Relaxed structures from a DFT study of these cases:
- the reaction C5H13O3Si* + H* → C5H14O3Si at a full inhibitor layer of trimethoxy(propyl)silane (bound by Si(nPr)(OMe)3 + H* → SiC5H13O2* + CH4O; 2.0 per nm²) on amorphous TiO2 with 4.1 OH per nm²
- the reaction C5H13O2Si* + H* → C3H8 + C2H6O2Si* at a full inhibitor layer of trimethoxy(propyl)silane (bound by Si(nPr)(OMe)3 + H* → SiC5H13O2* + CH4O; 2.0 per nm²) on amorphous TiO2 with 4.1 OH per nm²

They can include metastable forms and reference structures, such as a clean host or a free molecule. Learned potentials proposed many of the starting structures, and made any amorphous part.

A slab (C12H34O81Si3Ti36), relaxed in r2SCAN+rVV10 with the first 47 atoms held:
166
Lattice="13 0 0 -6.5 11.2583 0 0 0 32.5" pbc="T T F"
O 7.145 3.862 6
O -3.152 5.491 6.403
O 4.19 3.112 6.476
O 3.922 0.177 6.751
Ti 8.773 4.061 6.781
O -2.293 8.465 6.923
O 9.6 2.466 7.042
Ti 5.65 3.967 7.07
Ti -2.344 6.75 7.476
Ti 3.905 1.723 7.724
O 5.365 5.664 7.66
Ti -2.189 10.043 7.885
O -0.652 6.258 7.987
Ti 9.406 1.253 8.396
O 8.118 4.448 8.43
O 4.618 8.38 8.356
O 4.009 11.092 8.418
O 5.609 2.754 8.466
O 7.615 0.843 8.588
O 2.293 1.978 8.579
O -0.467 9.516 8.633
O -3.709 9.711 8.83
Ti 5.281 6.845 9.042
O 4.681 0.531 9.054
O -3.212 6.684 9.059
O 7.301 7.459 9.077
O 1.489 4.777 9.332
O 6.505 10.214 9.358
Ti 4.756 9.804 9.48
Ti 6.247 1.338 9.596
Ti 8.244 5.801 9.605
Ti 0.101 5.889 9.558
Ti -5.105 9.102 9.731
O 9.809 2.031 9.945
O 3.756 6.204 9.909
Ti 1.299 1.832 10.098
Ti 0.307 9.35 10.187
O 2.165 9.78 10.227
O -0.526 1.768 10.281
O 6.402 5.481 10.282
O 0.693 7.411 10.531
Ti 2.87 4.807 10.566
O -1.097 5.112 10.661
O 4.293 3.589 10.766
O 5.373 8.192 10.752
O -0.17 11.157 10.923
O 1.778 0.325 10.963
O 6.791 2.561 11.097
Ti 10.989 1.403 11.185
O 8.891 5.047 11.164
O 1.821 3.076 11.347
O -1.403 8.986 11.264
O 4.374 10.715 11.271
Ti 5.816 4.243 11.433
O -4.38 8.777 11.436
Ti -2.461 4.974 11.832
Ti 2.647 10.144 11.983
O 10.699 3.072 12.1
O 1.964 5.528 12.092
O 8.768 0.754 12.167
O 4.69 5.586 12.332
Ti 1.51 7.298 12.291
O 3.113 8.148 12.331
Ti -2.825 8.586 12.344
Ti 5.062 7.523 12.373
O 0.907 9.367 12.409
O -2.435 6.763 12.546
Ti -0.756 10.457 12.603
Ti 2.112 0.047 12.736
Ti 7.491 1.889 12.739
O -2.704 10.629 12.735
O 11.901 1.194 13.033
O 6.79 6.975 12.993
Ti 1.866 3.346 13.21
O 6.32 3.866 13.337
O 6.283 0.756 13.474
O 5.439 8.947 13.521
O 2.105 1.608 13.609
O -5.613 10.322 13.639
Ti -1.462 2.993 13.793
O -2.246 4.721 13.794
O 0.438 6.845 13.811
O 0.226 3.666 13.901
H 0.164 5.917 13.889
O -1.209 9.137 13.924
Ti 5.337 10.821 13.939
Ti 7.29 8.343 14.038
O 3.442 10.498 14.006
Ti 4.713 4.988 14.14
O -3.8 8.152 14.075
O 8.419 2.628 14.219
O 3.23 3.978 14.224
Ti -2.937 6.434 14.447
O 4.204 6.695 14.565
H 7.026 0.412 15.055
Ti 7.404 4.212 15.051
O 8.586 5.554 15.103
O 1.413 8.807 15.13
Ti -0.361 8.244 15.209
O 10.854 2.261 15.338
O -1.619 6.836 15.543
O 12.148 0.106 15.587
O 5.843 4.962 15.612
O 7.764 0.34 15.69
O 6.729 7.942 15.703
Ti 2.664 9.96 15.689
Ti 8.862 1.893 15.986
Ti 5.006 7.426 16.069
O 4.037 8.919 16.253
Si 11.307 1.191 16.621
O 7.77 3.184 16.556
O 9.92 0.287 16.661
H 1.393 1.494 16.824
O -0.653 9.142 16.775
H -2.146 4.225 17.011
H 3.593 3.98 17.201
H 5.826 0.689 17.445
H -5.655 11.17 17.408
C 0.832 0.983 17.61
O 10.152 2.33 17.554
O -0.502 1.487 17.683
O 4.773 6.621 17.668
O 1.748 9.65 17.727
C 10.489 3.671 17.885
H 7.635 5.426 17.909
H -3.342 6.968 17.904
Si 0.095 9.765 18.068
H 3.845 2.556 18.23
C 3.812 3.647 18.22
H 9.601 4.169 18.271
H 7.39 7.925 18.313
C 6.055 0.242 18.418
H -0.589 6.979 18.526
H 1.301 1.179 18.574
H -1.726 3.656 18.643
H 3.333 8.679 18.64
H 8.046 1.046 18.739
O 5.073 4.128 18.651
Si 5.438 5.708 18.845
C 2.692 9.539 18.822
H 3.005 3.982 18.881
C 7.283 5.837 18.863
C -3.643 7.3 18.902
H 3.289 10.449 18.863
H 5.103 0.192 18.961
H -3.245 8.306 19.05
H 6.751 2.18 19.053
C 7.84 7.253 19.051
C 7.046 1.135 19.181
H 1.053 7.163 19.201
C -0.003 7.422 19.336
O -0.183 8.834 19.381
H 7.684 5.165 19.633
H -3.161 6.641 19.63
H 2.152 9.404 19.758
H 7.549 7.639 20.034
O 4.746 6.294 20.215
H -0.346 7.01 20.285
C 7.118 0.804 20.667
H 0.875 11.015 20.84
H 6.151 0.98 21.145
H 7.861 1.423 21.174
H 4.865 4.653 21.494
C 5.052 5.731 21.48
H 6.099 5.908 21.751
H 4.418 6.207 22.227

A slab (C10H28O78Si2Ti36), relaxed in r2SCAN+rVV10 with the first 47 atoms held:
154
Lattice="13 0 0 -6.5 11.2583 0 0 0 32.5" pbc="T T F"
O 7.145 3.862 6
O -3.152 5.491 6.403
O 4.19 3.112 6.476
O 3.922 0.177 6.751
Ti 8.773 4.061 6.781
O -2.293 8.465 6.923
O 9.6 2.466 7.042
Ti 5.65 3.967 7.07
Ti -2.344 6.75 7.476
Ti 3.905 1.723 7.724
O 5.365 5.664 7.66
Ti -2.189 10.043 7.885
O -0.652 6.258 7.987
Ti 9.406 1.253 8.396
O 8.118 4.448 8.43
O 4.618 8.38 8.356
O 4.009 11.092 8.418
O 5.609 2.754 8.466
O 7.615 0.843 8.588
O 2.293 1.978 8.579
O -0.467 9.516 8.633
O -3.709 9.711 8.83
Ti 5.281 6.845 9.042
O 4.681 0.531 9.054
O -3.212 6.684 9.059
O 7.301 7.459 9.077
O 1.489 4.777 9.332
O 6.505 10.214 9.358
Ti 4.756 9.804 9.48
Ti 6.247 1.338 9.596
Ti 8.244 5.801 9.605
Ti 0.101 5.889 9.558
Ti -5.105 9.102 9.731
O 9.809 2.031 9.945
O 3.756 6.204 9.909
Ti 1.299 1.832 10.098
Ti 0.307 9.35 10.187
O 2.165 9.78 10.227
O -0.526 1.768 10.281
O 6.402 5.481 10.282
O 0.693 7.411 10.531
Ti 2.87 4.807 10.566
O -1.097 5.112 10.661
O 4.293 3.589 10.766
O 5.373 8.192 10.752
O -0.17 11.157 10.923
O 1.778 0.325 10.963
O 6.795 2.571 11.079
Ti 10.992 1.452 11.211
O 8.921 5.094 11.175
O 1.817 3.07 11.345
O -1.383 8.99 11.273
O 4.391 10.738 11.306
Ti 5.81 4.243 11.443
O -4.357 8.745 11.411
Ti -2.443 4.992 11.868
Ti 2.629 10.224 11.981
O 10.697 3.105 12.145
O 1.96 5.518 12.086
O 8.72 0.764 12.16
Ti 1.577 7.304 12.216
Ti 5.087 7.471 12.349
O 3.147 8.103 12.293
Ti -2.819 8.595 12.337
O 4.683 5.574 12.374
O 0.938 9.355 12.496
O -2.402 6.788 12.604
Ti -0.76 10.508 12.611
Ti 2.099 0.041 12.728
Ti 7.411 1.918 12.759
O -2.717 10.603 12.758
O 6.816 6.962 13.003
O 11.859 1.21 13.076
Ti 1.827 3.331 13.214
O 6.304 3.854 13.309
O 6.074 0.865 13.359
O 5.393 8.872 13.539
O -5.686 10.274 13.483
O 2.012 1.581 13.629
Ti 5.313 10.758 13.822
Ti -1.513 3.01 13.896
O 0.216 3.732 13.908
O -2.238 4.789 13.852
O 0.581 6.817 13.856
O -1.191 9.117 13.927
O 3.422 10.384 13.924
H 0.394 5.862 13.953
O 8.448 2.788 14.051
O -3.81 8.172 14.088
Ti 7.266 8.331 14.062
O 3.215 3.939 14.208
Ti 4.718 4.924 14.199
Ti -2.955 6.474 14.496
O 4.211 6.616 14.692
Ti -0.287 8.091 15.013
O 8.011 0.424 15.144
Ti 7.475 4.185 15.056
O 8.56 5.65 15.126
O 10.735 2.377 15.375
O 5.712 11.107 15.505
O 5.843 4.699 15.644
Ti 2.523 10.145 15.596
Ti 8.979 1.818 15.746
O -1.627 7.021 15.652
O 6.644 7.982 15.713
H 0.587 2.39 15.806
O 1.056 9.007 15.793
Ti 4.891 7.582 16.104
O 3.84 9.024 16.286
O 7.987 3.128 16.486
O -5 10.578 16.538
H 1.855 4.446 16.582
Si 0.176 0.236 16.782
C 0.467 2.054 16.839
O 9.611 0.28 16.909
H 2.587 2.154 17.244
H -0.457 2.524 17.195
H -3.073 10.979 17.167
H 10.469 0.147 17.348
H -3.628 9.298 17.347
C -3.923 10.346 17.433
C 1.659 2.572 17.649
C 1.729 4.096 17.611
H 8.01 7.213 17.613
H 4.889 3.41 17.705
O 4.885 6.692 17.664
H -3.135 5.528 17.801
H 0.802 4.529 17.997
H 7.438 4.829 18.105
O 5.85 11.099 18.141
H 2.556 4.486 18.205
H 6.458 9.097 18.231
H -2.591 7.119 18.332
H -4.202 10.546 18.472
C -3.28 6.303 18.558
C 8.267 6.764 18.577
H 1.59 2.232 18.688
C 4.978 3.367 18.795
H 4.803 9.429 18.781
C 5.823 9.809 18.764
C 7.308 5.606 18.866
H 5.988 3.03 19.047
Si 5.501 5.998 19.005
H 4.258 2.646 19.183
H 8.141 7.551 19.33
O 4.695 4.628 19.389
H -2.995 5.877 19.523
H 7.594 5.123 19.812
H 6.183 9.904 19.789
O 5.193 7.078 20.195
C 5.493 6.801 21.553
H 6.575 6.743 21.717
H 5.037 5.861 21.876
H 5.094 7.613 22.161

A molecule (C5H14O3Si), relaxed in r2SCAN+rVV10:
23
C5H14O3Si
H 1.298 -1.222 -1.807
O 0.817 -1.567 -1.054
Si 0.464 -0.492 0.13
C -2.218 -0.181 -1.878
C -2.198 0.41 -0.475
C -1.345 -0.394 0.516
H -2.885 0.381 -2.534
H -1.224 -0.173 -2.328
H -2.559 -1.219 -1.86
H -1.83 1.44 -0.525
H -3.223 0.473 -0.096
H -1.437 0.027 1.523
H -1.727 -1.419 0.592
C 2.558 -1.276 1.599
O 1.181 -0.938 1.529
H 2.775 -2.159 0.992
H 2.801 -1.492 2.639
H 3.19 -0.451 1.256
C 1.111 2.093 0.394
O 1.075 0.932 -0.421
H 0.109 2.379 0.731
H 1.742 1.939 1.275
H 1.524 2.911 -0.197
